Relaxed surfaces of CuRu8 (P-3m1)

Miller indices refer to the conventional cell with roughly a = 2.7 Å, c = 38.3 Å. A slab's termination, or an adsorbate's site, needn't be the most stable one. Unless it was free, the lattice is the bulk crystal's, which may come from another functional.

A (0001) slab (2 Cu and 16 Ru atoms), relaxed in r2SCAN:
18
Lattice="2.6969 0 0 -1.3485 2.3356 0 0 0 50.6132" pbc="T T F"
Cu 0 1.557 7.27
Ru 1.348 0.779 9.36
Ru 0 1.557 11.421
Ru 1.348 0.779 13.565
Ru 0 1.557 15.713
Ru 1.348 0.779 17.839
Ru 0 1.557 19.971
Ru 1.348 0.779 22.106
Ru 0 1.557 24.239
Ru 1.348 0.779 26.374
Ru 0 1.557 28.507
Ru 1.348 0.779 30.643
Ru 0 1.557 32.774
Ru 1.348 0.779 34.9
Ru 0 1.557 37.048
Ru 1.348 0.779 39.193
Ru 0 1.557 41.254
Cu 1.348 0.779 43.344
